Relaxed structures: P-4m2 HgCdTe2(100) [zincblende (110)] on P63mc CdSe(10-10)

5 cells of HgCdTe2(100) on 5 of CdSe(10-10), with [011] along [1-21-3]; the film is strained by +3.3% and −2.2% in the plane and −0.7% along its normal. The learned potential PET-MAD placed the film on the substrate, for up to three pairs of terminations. DFT then relaxed up to 6 Å on each side of the interface, with the rest of the substrate held and the rest of the film rigid, and the same atoms of each slab alone.

The strained slab of P-4m2 HgCdTe2(100) [zincblende (110)] alone (25 Cd, 25 Hg and 50 Te atoms), relaxed in r2SCAN+rVV10:
100
Lattice="4.3285 7.0487 0 -17.3138 7.0487 0 0 0 34.56" pbc="T T F"
Te -5.488 4.85 6.779
Te -13.28 6.26 6.778
Te 0.572 7.67 6.779
Te -7.219 9.079 6.779
Te -15.011 10.489 6.779
Cd 0.202 5.051 7.612
Cd -7.59 6.461 7.612
Cd -15.381 7.871 7.612
Cd -1.53 9.28 7.612
Cd -9.321 10.69 7.612
Hg -2.45 1.268 9.163
Hg -4.182 5.497 9.163
Hg -11.973 6.906 9.162
Hg -5.913 9.726 9.163
Hg -13.704 11.136 9.163
Te -1.727 4.062 9.336
Te -9.518 5.472 9.335
Te -3.459 8.292 9.336
Te -11.25 9.701 9.336
Te -12.981 13.931 9.336
Te -5.584 4.816 11.57
Cd -0.19 4.869 11.568
Te -13.375 6.226 11.57
Cd -7.982 6.279 11.568
Te 0.476 7.635 11.57
Cd -15.773 7.689 11.568
Te -7.316 9.045 11.57
Cd -1.922 9.098 11.568
Te -15.107 10.455 11.57
Cd -9.713 10.508 11.568
Hg -2.346 1.321 13.86
Te -1.657 4.092 13.856
Te -9.448 5.502 13.856
Hg -4.077 5.55 13.86
Hg -11.868 6.96 13.86
Te -3.388 8.321 13.856
Te -11.179 9.731 13.856
Hg -5.808 9.779 13.86
Hg -13.6 11.189 13.86
Te -12.911 13.96 13.856
Te -5.584 4.816 16.147
Cd -0.19 4.869 16.145
Te -13.375 6.226 16.147
Cd -7.982 6.279 16.145
Te 0.476 7.635 16.147
Cd -15.773 7.689 16.145
Te -7.316 9.045 16.147
Cd -1.922 9.098 16.145
Te -15.107 10.455 16.147
Cd -9.713 10.508 16.145
Hg -2.346 1.321 18.437
Te -1.657 4.092 18.433
Te -9.448 5.502 18.433
Hg -4.077 5.55 18.437
Hg -11.868 6.96 18.437
Te -3.388 8.321 18.433
Te -11.179 9.731 18.433
Hg -5.808 9.779 18.437
Hg -13.6 11.189 18.437
Te -12.911 13.96 18.433
Te -5.584 4.816 20.724
Cd -0.19 4.869 20.722
Te -13.375 6.226 20.724
Cd -7.982 6.279 20.722
Te 0.476 7.635 20.724
Cd -15.773 7.689 20.722
Te -7.316 9.045 20.724
Cd -1.922 9.098 20.722
Te -15.107 10.455 20.724
Cd -9.713 10.508 20.722
Hg -2.346 1.321 23.014
Te -1.657 4.092 23.009
Te -9.448 5.502 23.009
Hg -4.077 5.55 23.014
Hg -11.868 6.96 23.014
Te -3.388 8.321 23.009
Te -11.179 9.731 23.009
Hg -5.808 9.779 23.014
Hg -13.6 11.189 23.014
Te -12.911 13.96 23.009
Te -5.625 4.76 25.276
Te -13.416 6.17 25.276
Te 0.435 7.58 25.276
Te -7.357 8.989 25.276
Te -15.148 10.399 25.276
Cd -0.254 4.802 25.381
Cd -8.045 6.211 25.381
Cd -15.836 7.621 25.381
Cd -1.985 9.031 25.381
Cd -9.777 10.441 25.381
Hg -1.962 1.544 26.98
Hg -3.694 5.774 26.98
Hg -11.485 7.183 26.98
Hg -5.425 10.003 26.98
Hg -13.216 11.412 26.98
Te -1.572 4.155 27.793
Te -9.364 5.564 27.793
Te -3.304 8.384 27.793
Te -11.095 9.794 27.793
Te -12.826 14.023 27.793

The interface (85 Cd, 25 Hg, 60 Se and 50 Te atoms), relaxed in r2SCAN+rVV10:
220
Lattice="4.3285 7.0487 0 -17.3138 7.0487 0 0 0 57.6" pbc="T T F"
Se -6.494 4.154 6.923
Se -2.165 4.154 6.923
Se 2.163 4.154 6.923
Se -10.822 11.203 6.923
Se -6.493 11.203 6.923
Cd -15.146 6.535 7.76
Cd -10.818 6.535 7.76
Cd -6.49 6.535 7.76
Cd -2.161 6.535 7.76
Cd 2.167 6.535 7.76
Cd -8.657 3.524 8.271
Cd -4.328 3.524 8.271
Cd 0 3.524 8.271
Cd -12.985 10.572 8.271
Cd -8.657 10.572 8.271
Se 0.001 0.805 8.39
Se -12.984 7.853 8.39
Se -8.656 7.853 8.39
Se -4.327 7.853 8.39
Se 0.001 7.853 8.39
Se -8.658 4.354 10.825
Se -4.329 4.354 10.825
Se -0.001 4.354 10.825
Se -12.986 11.402 10.825
Se -8.658 11.402 10.825
Cd -12.984 7.003 10.91
Cd -8.656 7.003 10.91
Cd -4.328 7.003 10.91
Cd 0.001 7.003 10.91
Cd -12.985 14.052 10.91
Cd -6.493 3.523 12.102
Cd -2.164 3.523 12.102
Cd 2.164 3.523 12.102
Se -15.15 7.919 12.102
Se -10.821 7.919 12.102
Se -6.493 7.919 12.102
Se -2.164 7.919 12.102
Se 2.164 7.919 12.102
Cd -10.821 10.571 12.102
Cd -6.493 10.571 12.102
Se -6.493 4.394 14.601
Se -2.164 4.394 14.601
Se 2.164 4.394 14.601
Cd -15.15 7.047 14.601
Cd -10.821 7.047 14.601
Cd -6.493 7.047 14.601
Cd -2.164 7.047 14.601
Cd 2.164 7.047 14.601
Se -10.821 11.443 14.601
Se -6.493 11.443 14.601
Se 0 0.87 15.851
Cd -4.329 3.523 15.851
Cd 0 3.523 15.851
Se -12.985 7.919 15.851
Se -8.657 7.919 15.851
Se -4.329 7.919 15.851
Se 0 7.919 15.851
Cd -12.985 10.571 15.851
Cd -8.657 10.571 15.851
Cd -4.329 10.571 15.851
Se -8.657 4.394 18.35
Se -4.329 4.394 18.35
Se 0 4.394 18.35
Cd -12.985 7.047 18.35
Cd -8.657 7.047 18.35
Cd -4.328 7.047 18.35
Cd 0 7.047 18.35
Cd 4.328 7.047 18.35
Se -12.985 11.443 18.35
Se -8.657 11.443 18.35
Cd -6.493 3.523 19.599
Cd -2.164 3.523 19.599
Cd 2.164 3.523 19.599
Se -15.15 7.919 19.599
Se -10.821 7.919 19.599
Se -6.493 7.919 19.599
Se -2.164 7.919 19.599
Se 2.164 7.919 19.599
Cd -10.821 10.571 19.599
Cd -6.493 10.571 19.599
Se -6.493 4.394 22.099
Se -2.164 4.394 22.099
Se 2.164 4.394 22.099
Cd -15.15 7.047 22.099
Cd -10.821 7.047 22.099
Cd -6.493 7.047 22.099
Cd -2.164 7.047 22.099
Cd 2.164 7.047 22.099
Se -10.821 11.443 22.099
Se -6.493 11.443 22.099
Cd -0.011 3.465 23.298
Se -12.985 7.962 23.265
Se 0.009 7.972 23.254
Cd -8.665 10.527 23.308
Cd -4.322 10.547 23.314
Cd -12.976 10.616 23.343
Se 0 0.824 23.382
Cd -4.322 3.577 23.407
Se -8.649 7.883 23.366
Se -4.345 7.889 23.376
Cd -12.949 6.991 25.703
Cd 0.222 7.02 25.685
Se 0.012 4.331 25.809
Se -8.63 4.423 25.819
Se -8.705 11.362 25.833
Se -12.998 11.514 25.841
Cd -4.511 6.979 25.887
Cd -8.64 7.162 25.932
Cd -0.043 0.144 25.977
Se -4.402 4.303 25.979
Cd -15.113 10.135 26.424
Cd -6.466 10.229 26.505
Cd -6.603 3.054 26.741
Se -2.103 7.542 26.818
Cd -10.92 10.258 26.82
Cd -2.151 3.358 27.051
Se -15.028 7.701 27.129
Se -10.897 7.715 27.117
Se 2.098 7.819 27.277
Se -6.51 7.828 27.365
Te -1.445 4.635 29.703
Te -9.159 6.259 29.705
Hg -1.733 7.335 29.651
Te -10.721 10.842 29.729
Te -3.125 9.672 29.774
Te 0.139 0.753 29.904
Hg -8.779 8.9 30.289
Hg -14.841 6.507 30.44
Hg 0.896 3.251 30.636
Hg -6.88 5.243 30.768
Te 0.534 8.494 31.943
Cd -12.196 10.053 32.018
Cd -10.523 5.729 32.092
Cd -4.471 8.754 32.073
Te -6.958 10.028 32.118
Cd -2.738 4.024 32.173
Te 2.713 4.48 32.224
Te -12.865 7.298 32.195
Cd 3.031 7.361 32.254
Te -4.856 5.94 32.379
Te 0.436 0.87 34.424
Hg 1.125 3.641 34.428
Hg -6.666 5.051 34.428
Te -1.295 5.099 34.424
Hg -14.457 6.46 34.428
Te -9.086 6.509 34.424
Hg -0.606 7.87 34.428
Hg -8.398 9.28 34.428
Te -3.026 9.328 34.424
Te -10.818 10.738 34.424
Te -3.427 1.556 36.715
Cd -2.761 4.322 36.713
Te 2.632 4.375 36.715
Cd -10.553 5.731 36.713
Te -5.159 5.785 36.715
Cd 3.298 7.141 36.713
Te -12.95 7.195 36.715
Cd -4.493 8.551 36.713
Cd -12.284 9.961 36.713
Te -6.89 10.014 36.715
Te 0.436 0.87 39.001
Hg 1.125 3.641 39.005
Hg -6.666 5.051 39.005
Te -1.295 5.099 39.001
Hg -14.457 6.46 39.005
Te -9.086 6.509 39.001
Hg -0.606 7.87 39.005
Hg -8.398 9.28 39.005
Te -3.026 9.328 39.001
Te -10.818 10.738 39.001
Te -3.427 1.556 41.292
Cd -2.761 4.322 41.29
Te 2.632 4.375 41.292
Cd -10.553 5.731 41.29
Te -5.159 5.785 41.292
Cd 3.298 7.141 41.29
Te -12.95 7.195 41.292
Cd -4.493 8.551 41.29
Cd -12.284 9.961 41.29
Te -6.89 10.014 41.292
Te 0.436 0.87 43.578
Hg 1.125 3.641 43.582
Hg -6.666 5.051 43.582
Te -1.295 5.099 43.578
Hg -14.457 6.46 43.582
Te -9.086 6.509 43.578
Hg -0.606 7.87 43.582
Hg -8.398 9.28 43.582
Te -3.026 9.328 43.578
Te -10.818 10.738 43.578
Te -3.427 1.556 45.869
Cd -2.761 4.322 45.867
Te 2.632 4.375 45.869
Cd -10.553 5.731 45.867
Te -5.159 5.785 45.869
Cd 3.298 7.141 45.867
Te -12.95 7.195 45.869
Cd -4.493 8.551 45.867
Cd -12.284 9.961 45.867
Te -6.89 10.014 45.869
Te 0.509 0.892 48.101
Te -1.222 5.122 48.101
Te -9.013 6.531 48.101
Te -2.953 9.351 48.101
Te -10.745 10.761 48.101
Hg 1.237 3.691 48.28
Hg -6.555 5.101 48.28
Hg -14.346 6.511 48.28
Hg -0.495 7.921 48.28
Hg -8.286 9.33 48.28
Cd -3.134 4.121 49.838
Cd -10.926 5.531 49.838
Cd 2.926 6.94 49.838
Cd -4.866 8.35 49.838
Cd -12.657 9.76 49.838
Te -3.524 1.497 50.672
Te 2.536 4.317 50.672
Te -5.256 5.726 50.672
Te -13.047 7.136 50.672
Te -6.987 9.956 50.672

The strained slab of P-4m2 HgCdTe2(100) [zincblende (110)] alone (25 Cd, 25 Hg and 50 Te atoms), relaxed in r2SCAN+rVV10:
100
Lattice="4.3285 7.0487 0 -17.3138 7.0487 0 0 0 34.56" pbc="T T F"
Te 0.357 0.799 6.786
Te -1.374 5.029 6.786
Te -9.165 6.438 6.785
Te -3.105 9.259 6.785
Te -10.897 10.667 6.786
Hg 0.721 3.402 7.611
Hg -7.069 4.812 7.61
Hg -14.862 6.221 7.611
Hg -1.011 7.631 7.611
Hg -8.802 9.04 7.611
Cd -2.715 4.38 9.164
Cd -10.505 5.79 9.163
Cd 3.345 7.2 9.164
Cd -4.446 8.61 9.163
Cd -12.237 10.019 9.164
Te -3.4 1.607 9.306
Te 2.66 4.426 9.305
Te -5.131 5.837 9.305
Te -12.922 7.246 9.305
Te -6.862 10.066 9.305
Te 0.424 0.862 11.543
Hg 1.113 3.633 11.547
Hg -6.678 5.043 11.547
Te -1.307 5.091 11.543
Hg -14.469 6.452 11.547
Te -9.098 6.501 11.543
Hg -0.618 7.862 11.547
Hg -8.409 9.272 11.547
Te -3.038 9.32 11.543
Te -10.83 10.73 11.543
Te -3.439 1.548 13.835
Cd -2.773 4.314 13.833
Te 2.62 4.367 13.835
Cd -10.565 5.723 13.833
Te -5.171 5.777 13.835
Cd 3.286 7.133 13.833
Te -12.962 7.186 13.835
Cd -4.505 8.543 13.833
Cd -12.296 9.953 13.833
Te -6.902 10.006 13.835
Te 0.424 0.862 16.12
Hg 1.113 3.633 16.125
Hg -6.678 5.043 16.125
Te -1.307 5.091 16.12
Hg -14.469 6.452 16.125
Te -9.098 6.501 16.12
Hg -0.618 7.862 16.125
Hg -8.409 9.272 16.125
Te -3.038 9.32 16.12
Te -10.83 10.73 16.12
Te -3.439 1.548 18.411
Cd -2.773 4.314 18.41
Te 2.62 4.367 18.411
Cd -10.565 5.723 18.41
Te -5.171 5.777 18.411
Cd 3.286 7.133 18.41
Te -12.962 7.186 18.411
Cd -4.505 8.543 18.41
Cd -12.296 9.953 18.41
Te -6.902 10.006 18.411
Te 0.424 0.862 20.697
Hg 1.113 3.633 20.701
Hg -6.678 5.043 20.701
Te -1.307 5.091 20.697
Hg -14.469 6.452 20.701
Te -9.098 6.501 20.697
Hg -0.618 7.862 20.701
Hg -8.409 9.272 20.701
Te -3.038 9.32 20.697
Te -10.83 10.73 20.697
Te -3.439 1.548 22.988
Cd -2.773 4.314 22.986
Te 2.62 4.367 22.988
Cd -10.565 5.723 22.986
Te -5.171 5.777 22.988
Cd 3.286 7.133 22.986
Te -12.962 7.186 22.988
Cd -4.505 8.543 22.986
Cd -12.296 9.953 22.986
Te -6.902 10.006 22.988
Te 0.497 0.884 25.22
Te -1.234 5.114 25.22
Te -9.025 6.523 25.22
Te -2.965 9.343 25.22
Te -10.757 10.752 25.22
Hg 1.224 3.683 25.399
Hg -6.567 5.093 25.399
Hg -14.358 6.503 25.399
Hg -0.507 7.912 25.399
Hg -8.298 9.322 25.399
Cd -3.146 4.113 26.958
Cd -10.938 5.522 26.958
Cd 2.914 6.932 26.958
Cd -4.878 8.342 26.958
Cd -12.669 9.752 26.958
Te -3.536 1.489 27.792
Te 2.524 4.309 27.792
Te -5.268 5.718 27.792
Te -13.059 7.128 27.792
Te -6.999 9.947 27.792
